Relaxed structures: Pbcm CaNb2O4(100) on F-43m AlAs(110)

1 cell of CaNb2O4(100) on 3 of AlAs(110), with [001] along [001]; the film is strained by +1.2% and −2.8% in the plane and +0.7% along its normal. The learned potential PET-MAD placed the film on the substrate, for up to three pairs of terminations. DFT then relaxed up to 6 Å on each side of the interface, with the rest of the substrate held and the rest of the film rigid, and the same atoms of each slab alone.

The interface (27 Al, 27 As, 20 Ca, 40 Nb and 80 O atoms), relaxed in r2SCAN+rVV10:
194
Lattice="0 5.6672 0 -12.0219 0 0 0 0 60.48" pbc="T T F"
As -10.022 4.08 7.652
As -6.015 4.08 7.652
As -2.008 4.08 7.652
Al -8.018 5.238 8.331
Al -4.011 5.238 8.331
Al -0.003 5.238 8.331
Al -10.018 2.849 9.774
Al -6.01 2.849 9.774
Al -2.003 2.849 9.774
As -8.015 1.425 9.887
As -4.008 1.425 9.887
As -0.001 1.425 9.887
As -10.017 4.222 11.85
As -6.01 4.222 11.85
As -2.003 4.222 11.85
Al -12.02 5.653 11.89
Al -8.013 5.653 11.89
Al -4.006 5.653 11.89
As -8.015 1.417 13.873
As -4.007 1.417 13.873
As 0 1.417 13.873
Al -10.018 2.834 13.873
Al -6.011 2.834 13.873
Al -2.004 2.834 13.873
Al -8.015 0 15.876
Al -4.007 0 15.876
Al 0 0 15.876
As -10.018 4.25 15.876
As -6.011 4.25 15.876
As -2.004 4.25 15.876
As -8.015 1.417 17.88
As -4.007 1.417 17.88
As 0 1.417 17.88
Al -10.018 2.834 17.88
Al -6.011 2.834 17.88
Al -2.004 2.834 17.88
Al -12.014 5.608 19.815
As -9.979 4.238 19.883
As -5.995 4.205 19.938
As -2.02 4.233 19.89
Al -7.979 5.661 19.876
Al -4.013 5.666 19.88
As -12.011 1.445 21.713
As -8.005 1.399 21.918
As -3.97 1.405 21.925
Al -10.031 2.824 21.896
Al -1.953 2.853 21.933
Al -5.99 2.824 22.019
Al -8.011 5.224 23.515
Al -3.945 5.22 23.511
Al -11.989 0.019 23.627
As -10.09 4.048 23.985
As -1.865 4.078 24.04
As -5.983 4.072 24.177
Nb -11.866 1.793 26.073
Nb -11.88 4.549 26.057
O -10.576 0.358 26.822
O -1.147 0.355 26.908
O -10.561 3.148 26.944
O -1.099 3.137 26.941
Ca -2.884 0.324 28.417
Ca -8.746 3.153 28.389
Nb -11.792 0.33 28.511
Nb -11.866 3.159 28.569
O -7.164 1.73 29.354
O -4.461 1.743 29.358
O -1.151 1.709 29.403
O -10.467 1.768 29.385
O -10.471 4.552 29.38
O -7.165 4.575 29.357
O -4.461 4.562 29.359
O -1.149 4.61 29.4
Nb -5.774 0.318 30.1
Nb -5.85 3.152 30.098
Ca -8.845 0.32 30.321
Ca -2.775 3.156 30.329
Nb -11.816 1.736 31.085
Nb -11.816 4.575 31.084
O -7.06 0.318 31.78
O -4.513 0.317 31.815
O -7.099 3.15 31.817
O -4.556 3.151 31.779
O -10.489 0.32 31.912
O -1.08 0.32 31.948
O -10.532 3.155 31.945
O -1.12 3.156 31.914
Nb -5.805 1.734 32.659
Nb -5.806 4.568 32.659
Ca -2.842 0.317 33.403
Ca -8.772 3.144 33.4
Nb -11.773 0.316 33.588
Nb -11.861 3.153 33.588
O -7.158 1.713 34.362
O -1.147 1.717 34.439
O -10.466 1.754 34.441
O -4.456 1.756 34.362
O -10.469 4.539 34.442
O -4.457 4.54 34.362
O -7.154 4.595 34.359
O -1.143 4.597 34.44
Nb -5.761 0.316 35.215
Nb -5.849 3.153 35.214
Ca -8.85 0.315 35.4
Ca -2.764 3.145 35.401
Nb -11.816 1.735 36.143
Nb -11.817 4.569 36.143
O -7.084 0.319 36.87
O -4.489 0.32 36.905
O -7.123 3.15 36.902
O -4.528 3.15 36.874
O -10.5 0.318 36.983
O -1.074 0.323 37.013
O -10.539 3.15 37.014
O -1.111 3.152 36.981
Nb -5.805 1.734 37.743
Nb -5.806 4.568 37.742
Ca -2.842 0.317 38.487
Ca -8.772 3.144 38.484
Nb -11.773 0.316 38.672
Nb -11.861 3.153 38.672
O -7.158 1.713 39.446
O -4.456 1.756 39.446
O -4.457 4.54 39.446
O -7.154 4.595 39.443
O -1.147 1.717 39.523
O -10.466 1.754 39.525
O -10.469 4.539 39.526
O -1.143 4.597 39.524
Nb -5.761 0.316 40.299
Nb -5.849 3.153 40.298
Ca -8.85 0.315 40.484
Ca -2.764 3.145 40.485
Nb -11.816 1.735 41.227
Nb -11.817 4.569 41.227
O -7.084 0.319 41.954
O -4.489 0.32 41.988
O -7.123 3.15 41.986
O -4.528 3.15 41.958
O -10.5 0.318 42.067
O -1.074 0.323 42.097
O -10.539 3.15 42.098
O -1.111 3.152 42.065
Nb -5.805 1.734 42.827
Nb -5.806 4.568 42.826
Ca -2.842 0.317 43.57
Ca -8.772 3.144 43.568
Nb -11.773 0.316 43.755
Nb -11.861 3.153 43.756
O -7.158 1.713 44.529
O -4.456 1.756 44.53
O -4.457 4.54 44.53
O -7.154 4.595 44.527
O -1.147 1.717 44.607
O -10.466 1.754 44.609
O -10.469 4.539 44.61
O -1.143 4.597 44.608
Nb -5.761 0.316 45.383
Nb -5.849 3.153 45.382
Ca -8.85 0.315 45.568
Ca -2.764 3.145 45.569
Nb -11.816 1.735 46.31
Nb -11.817 4.569 46.311
O -7.086 0.317 47.046
O -4.525 3.151 47.045
O -4.489 0.318 47.058
O -7.122 3.151 47.058
O -10.51 0.318 47.158
O -1.067 0.319 47.167
O -10.546 3.152 47.169
O -1.102 3.152 47.155
Nb -5.805 1.735 47.894
Nb -5.805 4.569 47.895
Ca -2.823 0.315 48.629
Ca -8.791 3.15 48.628
Nb -11.772 0.314 48.832
Nb -11.862 3.148 48.832
O -10.457 1.745 49.608
O -7.15 1.713 49.604
O -1.153 1.72 49.608
O -4.462 1.759 49.605
O -4.462 4.546 49.605
O -10.456 4.551 49.608
O -7.15 4.592 49.605
O -1.151 4.58 49.611
Nb -5.773 0.32 50.436
Nb -5.839 3.154 50.437
Ca -8.91 0.314 50.529
Ca -2.7 3.147 50.537
O -7.152 0.319 52.141
O -4.465 3.153 52.146
O -4.512 0.32 52.169
O -7.107 3.153 52.166
Nb -5.811 1.734 52.868
Nb -5.811 4.569 52.867

The strained slab of Pbcm CaNb2O4(100) alone (20 Ca, 40 Nb and 80 O atoms), relaxed in r2SCAN+rVV10:
140
Lattice="0 5.6672 0 -12.0219 0 0 0 0 40.32" pbc="T T F"
Nb -11.795 1.7 6.771
Nb -11.795 4.534 6.771
O -10.501 0.283 7.498
O -1.106 0.283 7.546
O -10.461 3.117 7.545
O -1.067 3.117 7.498
Ca -2.839 0.283 9.098
Ca -8.727 3.117 9.098
Nb -11.757 0.283 9.205
Nb -11.832 3.117 9.205
O -7.134 1.692 10.027
O -4.433 1.708 10.027
O -7.134 4.541 10.027
O -4.433 4.526 10.027
O -10.441 1.729 10.063
O -1.126 1.672 10.063
O -10.441 4.505 10.063
O -1.126 4.562 10.063
Nb -5.745 0.283 10.776
Nb -5.822 3.117 10.776
Ca -8.819 0.283 11.002
Ca -2.747 3.117 11.002
Nb -11.795 1.7 11.755
Nb -11.794 4.534 11.754
O -7.036 0.284 12.454
O -4.489 0.283 12.491
O -7.077 3.116 12.49
O -4.531 3.117 12.454
O -10.471 0.283 12.584
O -1.056 0.283 12.618
O -10.512 3.117 12.618
O -1.096 3.118 12.584
Nb -5.783 1.7 13.335
Nb -5.784 4.534 13.334
Ca -2.819 0.282 14.078
Ca -8.75 3.11 14.075
Nb -11.751 0.281 14.263
Nb -11.838 3.119 14.264
O -7.136 1.679 15.037
O -4.434 1.722 15.038
O -4.435 4.505 15.038
O -7.132 4.561 15.035
O -10.444 1.719 15.117
O -1.125 1.682 15.114
O -10.447 4.505 15.118
O -1.12 4.563 15.116
Nb -5.739 0.281 15.89
Nb -5.827 3.119 15.89
Ca -8.828 0.28 16.076
Ca -2.742 3.111 16.077
Nb -11.794 1.701 16.818
Nb -11.795 4.534 16.819
O -7.062 0.285 17.546
O -4.506 3.116 17.549
O -4.466 0.286 17.58
O -7.101 3.115 17.578
O -10.478 0.284 17.659
O -1.052 0.289 17.688
O -10.517 3.116 17.689
O -1.089 3.117 17.656
Nb -5.783 1.7 18.419
Nb -5.784 4.534 18.418
Ca -2.819 0.282 19.162
Ca -8.75 3.11 19.159
Nb -11.751 0.281 19.347
Nb -11.838 3.119 19.348
O -7.136 1.679 20.121
O -4.434 1.722 20.122
O -4.435 4.505 20.122
O -7.132 4.561 20.119
O -10.444 1.719 20.201
O -1.125 1.682 20.198
O -10.447 4.505 20.202
O -1.12 4.563 20.2
Nb -5.739 0.281 20.974
Nb -5.827 3.119 20.974
Ca -8.828 0.28 21.16
Ca -2.742 3.111 21.161
Nb -11.794 1.701 21.902
Nb -11.795 4.534 21.903
O -7.062 0.285 22.63
O -4.506 3.116 22.633
O -10.478 0.284 22.743
O -4.466 0.286 22.664
O -7.101 3.115 22.662
O -1.089 3.117 22.74
O -1.052 0.289 22.772
O -10.517 3.116 22.773
Nb -5.783 1.7 23.503
Nb -5.784 4.534 23.502
Ca -2.819 0.282 24.246
Ca -8.75 3.11 24.243
Nb -11.751 0.281 24.431
Nb -11.838 3.119 24.431
O -7.136 1.679 25.205
O -4.434 1.722 25.206
O -4.435 4.505 25.206
O -7.132 4.561 25.203
O -10.444 1.719 25.285
O -1.125 1.682 25.282
O -10.447 4.505 25.286
O -1.12 4.563 25.283
Nb -5.739 0.281 26.058
Nb -5.827 3.119 26.057
Ca -8.828 0.28 26.244
Ca -2.742 3.111 26.245
Nb -11.794 1.701 26.986
Nb -11.795 4.534 26.987
O -7.064 0.282 27.721
O -4.467 0.283 27.734
O -7.099 3.117 27.734
O -4.503 3.117 27.721
O -10.488 0.284 27.834
O -1.044 0.285 27.843
O -10.524 3.118 27.845
O -1.08 3.118 27.83
Nb -5.783 1.701 28.57
Nb -5.783 4.534 28.571
Ca -2.8 0.28 29.305
Ca -8.769 3.115 29.304
Nb -11.749 0.28 29.508
Nb -11.839 3.114 29.507
O -10.435 1.711 30.283
O -7.128 1.679 30.28
O -4.44 1.725 30.281
O -1.131 1.686 30.284
O -10.434 4.517 30.284
O -4.44 4.512 30.281
O -1.129 4.546 30.287
O -7.127 4.558 30.281
Nb -5.751 0.286 31.112
Nb -5.816 3.119 31.112
Ca -8.888 0.28 31.205
Ca -2.678 3.113 31.213
O -7.13 0.285 32.817
O -4.49 0.286 32.845
O -7.085 3.119 32.842
O -4.442 3.119 32.822
Nb -5.789 1.7 33.544
Nb -5.789 4.535 33.543

The interface (27 Al, 27 As, 20 Ca, 40 Nb and 80 O atoms), relaxed in r2SCAN+rVV10:
194
Lattice="0 5.6672 0 -12.0219 0 0 0 0 60.48" pbc="T T F"
As -10.022 4.08 7.8
As -6.015 4.08 7.8
As -2.008 4.08 7.8
Al -8.018 5.238 8.479
Al -4.011 5.238 8.479
Al -0.003 5.238 8.479
Al -10.018 2.849 9.922
Al -6.01 2.849 9.922
Al -2.003 2.849 9.922
As -8.015 1.425 10.035
As -4.008 1.425 10.035
As -0.001 1.425 10.035
As -10.017 4.222 11.998
As -6.01 4.222 11.998
As -2.003 4.222 11.998
Al -12.02 5.653 12.038
Al -8.013 5.653 12.038
Al -4.006 5.653 12.038
As -8.015 1.417 14.021
As -4.007 1.417 14.021
As 0 1.417 14.021
Al -10.018 2.834 14.021
Al -6.011 2.834 14.021
Al -2.004 2.834 14.021
Al -8.015 0 16.024
Al -4.007 0 16.024
Al 0 0 16.024
As -10.018 4.25 16.024
As -6.011 4.25 16.024
As -2.004 4.25 16.024
As -8.015 1.417 18.028
As -4.007 1.417 18.028
As 0 1.417 18.028
Al -10.018 2.834 18.028
Al -6.011 2.834 18.028
Al -2.004 2.834 18.028
As -2 4.298 19.969
Al -11.954 5.63 19.984
Al -4.076 5.63 19.986
Al -8.012 0.051 20.069
As -9.973 4.219 20.078
As -6.057 4.22 20.083
Al -1.992 2.679 21.773
As -11.967 1.394 21.947
As -4.061 1.434 21.916
As -8.011 1.486 22.126
Al -10.041 2.915 22.197
Al -5.984 2.948 22.226
Al -8.021 5.295 23.704
As -2.051 4.005 23.766
Al -3.885 0.058 23.901
Al -0.09 5.579 23.87
As -10.087 4.183 24.35
As -5.923 4.283 24.354
Nb -2.114 2.48 25.932
Nb -2.002 5.408 25.999
O -0.755 3.881 26.744
O -0.767 1.198 26.827
O -3.344 3.94 26.769
O -3.325 1.099 26.889
Ca -11.043 2.634 27.667
Ca -5.042 5.267 27.666
Nb -2.025 1.118 28.502
Nb -2.031 3.95 28.451
O -9.32 2.539 29.16
O -6.742 2.542 29.224
O -9.334 5.368 29.221
O -6.757 5.371 29.159
O -3.295 2.54 29.329
O -0.696 2.548 29.269
O -3.351 5.351 29.281
O -0.756 5.357 29.318
Nb -8.037 1.121 29.922
Nb -8.037 3.954 29.925
Ca -5.103 2.528 30.731
Ca -10.969 5.375 30.733
Nb -1.981 2.539 30.967
Nb -2.065 5.363 30.97
O -9.357 1.145 31.686
O -6.713 1.094 31.686
O -9.356 3.93 31.688
O -6.713 3.978 31.687
O -3.372 1.141 31.805
O -0.673 1.095 31.804
O -3.374 3.927 31.807
O -0.671 3.977 31.805
Nb -7.99 2.535 32.553
Nb -8.078 5.372 32.553
Ca -11.079 2.534 32.739
Ca -4.993 5.364 32.74
Nb -2.025 1.121 33.482
Nb -2.023 3.954 33.481
O -9.313 2.538 34.209
O -6.718 2.539 34.243
O -9.352 5.369 34.24
O -6.757 5.369 34.212
O -0.707 2.538 34.322
O -3.34 5.371 34.319
O -3.304 2.542 34.351
O -0.746 5.369 34.352
Nb -8.035 1.12 35.081
Nb -8.034 3.954 35.081
Ca -5.071 2.536 35.825
Ca -11.001 5.364 35.822
Nb -1.98 2.535 36.01
Nb -2.068 5.372 36.01
O -9.383 1.147 36.782
O -6.686 1.091 36.785
O -9.387 3.932 36.784
O -6.685 3.975 36.785
O -3.372 1.149 36.862
O -0.677 1.091 36.864
O -3.376 3.936 36.861
O -0.673 3.973 36.863
Nb -7.99 2.535 37.637
Nb -8.078 5.372 37.636
Ca -11.079 2.534 37.823
Ca -4.993 5.364 37.824
Nb -2.025 1.121 38.566
Nb -2.023 3.954 38.565
O -9.313 2.538 39.293
O -6.718 2.539 39.327
O -9.352 5.369 39.324
O -6.757 5.369 39.296
O -3.304 2.542 39.435
O -0.707 2.538 39.406
O -3.34 5.371 39.403
O -0.746 5.369 39.436
Nb -8.035 1.12 40.165
Nb -8.034 3.954 40.165
Ca -5.071 2.536 40.909
Ca -11.001 5.364 40.906
Nb -1.98 2.535 41.094
Nb -2.068 5.372 41.094
O -9.383 1.147 41.865
O -6.686 1.091 41.869
O -3.372 1.149 41.946
O -0.677 1.091 41.948
O -9.387 3.932 41.868
O -3.376 3.936 41.945
O -6.685 3.975 41.869
O -0.673 3.973 41.947
Nb -7.99 2.535 42.721
Nb -8.078 5.372 42.72
Ca -11.079 2.534 42.907
Ca -4.993 5.364 42.907
Nb -2.025 1.121 43.65
Nb -2.023 3.954 43.649
O -9.313 2.538 44.377
O -6.718 2.539 44.411
O -9.352 5.369 44.408
O -6.757 5.369 44.38
O -3.304 2.542 44.519
O -0.707 2.538 44.49
O -3.34 5.371 44.487
O -0.746 5.369 44.52
Nb -8.035 1.12 45.249
Nb -8.034 3.954 45.249
Ca -5.071 2.536 45.993
Ca -11.001 5.364 45.99
Nb -1.98 2.535 46.178
Nb -2.068 5.372 46.178
O -9.386 1.141 46.937
O -6.684 1.101 46.938
O -9.386 3.933 46.938
O -6.684 3.976 46.938
O -3.36 1.143 47.036
O -0.689 1.099 47.037
O -3.36 3.933 47.035
O -0.69 3.975 47.037
Nb -8 2.538 47.771
Nb -8.07 5.372 47.77
Ca -11.099 2.534 47.989
Ca -4.973 5.371 47.987
Nb -2.023 1.114 48.757
Nb -2.025 3.947 48.755
O -9.313 2.541 49.445
O -6.729 2.54 49.446
O -9.343 5.373 49.444
O -6.759 5.374 49.444
O -3.311 2.531 49.534
O -0.721 2.532 49.492
O -3.324 5.366 49.493
O -0.734 5.363 49.528
Nb -8.037 1.124 50.276
Nb -8.035 3.958 50.277
Ca -5.055 2.537 50.905
Ca -11.019 5.364 50.902
O -9.398 1.085 51.995
O -6.682 1.164 51.999
O -6.677 3.918 52
O -9.399 3.995 51.994
Nb -8.077 2.54 52.724
Nb -8.006 5.372 52.722

The strained slab of Pbcm CaNb2O4(100) alone (20 Ca, 40 Nb and 80 O atoms), relaxed in r2SCAN+rVV10:
140
Lattice="0 5.6672 0 -12.0219 0 0 0 0 40.32" pbc="T T F"
Nb -2.057 2.551 6.796
Nb -1.987 5.385 6.796
O -3.371 1.096 7.543
O -0.672 1.173 7.543
O -0.672 3.929 7.543
O -3.371 4.007 7.543
Ca -11.086 2.551 8.6
Ca -4.979 5.385 8.6
Nb -2.022 1.134 9.241
Nb -2.022 3.968 9.241
O -9.318 2.551 9.955
O -6.727 2.551 10.014
O -9.338 5.384 10.014
O -6.747 5.384 9.955
O -3.295 2.551 10.098
O -0.712 2.551 10.072
O -3.331 5.385 10.072
O -0.748 5.385 10.098
Nb -8.032 1.134 10.733
Nb -8.032 3.967 10.734
Ca -5.105 2.549 11.539
Ca -10.96 5.383 11.539
Nb -1.989 2.551 11.756
Nb -2.055 5.385 11.756
O -6.706 1.108 12.482
O -9.359 1.16 12.481
O -9.358 3.942 12.482
O -6.707 3.993 12.482
O -0.673 1.113 12.59
O -3.371 1.154 12.589
O -3.371 3.947 12.589
O -0.672 3.988 12.589
Nb -7.988 2.55 13.348
Nb -8.076 5.387 13.347
Ca -11.077 2.548 13.534
Ca -4.991 5.379 13.534
Nb -2.023 1.135 14.277
Nb -2.021 3.969 14.276
O -9.312 2.553 15.004
O -6.716 2.554 15.038
O -9.35 5.383 15.035
O -6.755 5.384 15.007
O -3.302 2.557 15.146
O -0.705 2.552 15.117
O -3.338 5.386 15.114
O -0.744 5.384 15.147
Nb -8.033 1.135 15.876
Nb -8.033 3.968 15.876
Ca -5.069 2.55 16.62
Ca -11 5.378 16.617
Nb -1.979 2.55 16.805
Nb -2.066 5.387 16.805
O -6.685 1.106 17.58
O -9.381 1.162 17.576
O -9.385 3.947 17.579
O -6.683 3.99 17.58
O -0.675 1.106 17.659
O -3.37 1.164 17.657
O -3.374 3.95 17.656
O -0.671 3.987 17.658
Nb -7.988 2.55 18.432
Nb -8.076 5.387 18.431
Ca -11.077 2.548 18.618
Ca -4.991 5.379 18.618
Nb -2.023 1.135 19.361
Nb -2.021 3.969 19.36
O -9.312 2.553 20.087
O -6.716 2.554 20.122
O -9.35 5.383 20.119
O -6.755 5.384 20.091
O -3.302 2.557 20.23
O -0.705 2.552 20.201
O -3.338 5.386 20.198
O -0.744 5.384 20.231
Nb -8.033 1.135 20.96
Nb -8.033 3.968 20.96
Ca -5.069 2.55 21.704
Ca -11 5.378 21.701
Nb -1.979 2.55 21.889
Nb -2.066 5.387 21.889
O -6.685 1.106 22.663
O -0.675 1.106 22.743
O -9.381 1.162 22.66
O -3.37 1.164 22.741
O -9.385 3.947 22.663
O -6.683 3.99 22.663
O -3.374 3.95 22.74
O -0.671 3.987 22.742
Nb -7.988 2.55 23.516
Nb -8.076 5.387 23.515
Ca -11.077 2.548 23.701
Ca -4.991 5.379 23.702
Nb -2.023 1.135 24.445
Nb -2.021 3.969 24.444
O -9.312 2.553 25.171
O -6.716 2.554 25.206
O -9.35 5.383 25.203
O -6.755 5.384 25.175
O -3.302 2.557 25.314
O -0.705 2.552 25.284
O -3.338 5.386 25.282
O -0.744 5.384 25.315
Nb -8.033 1.135 26.044
Nb -8.033 3.968 26.044
Ca -5.069 2.55 26.788
Ca -11 5.378 26.785
Nb -1.979 2.55 26.973
Nb -2.066 5.387 26.973
O -6.683 1.115 27.732
O -9.384 1.156 27.731
O -9.384 3.948 27.732
O -6.683 3.991 27.733
O -0.687 1.113 27.832
O -3.358 1.157 27.831
O -3.358 3.948 27.83
O -0.688 3.99 27.831
Nb -7.998 2.553 28.565
Nb -8.068 5.387 28.565
Ca -11.097 2.549 28.784
Ca -4.971 5.386 28.782
Nb -2.023 3.962 29.55
Nb -2.021 1.128 29.551
O -9.311 2.555 30.24
O -6.728 2.555 30.241
O -9.341 5.388 30.238
O -6.757 5.389 30.238
O -3.309 2.546 30.328
O -0.72 2.546 30.287
O -3.323 5.38 30.288
O -0.733 5.378 30.323
Nb -8.035 1.139 31.071
Nb -8.033 3.972 31.072
Ca -5.053 2.551 31.7
Ca -11.017 5.379 31.697
O -9.396 1.1 32.79
O -6.68 1.178 32.794
O -6.675 3.932 32.795
O -9.398 4.01 32.789
Nb -8.075 2.555 33.519
Nb -8.004 5.387 33.517
